Relaxed crystal structures

BeHf6N4 (R-3m), relaxed in r2SCAN:
{"group": "R-3m", "cell": {"a": 3.179, "c": 50.904}, "sites": [["Be", "3a", 0, 0, 0], ["Hf", "6c", 0, 0, 0.3704], ["Hf", "6c", 0, 0, 0.7564], ["Hf", "6c", 0, 0, 0.142], ["N", "6c", 0, 0, 0.065], ["N", "6c", 0, 0, 0.4481]]}
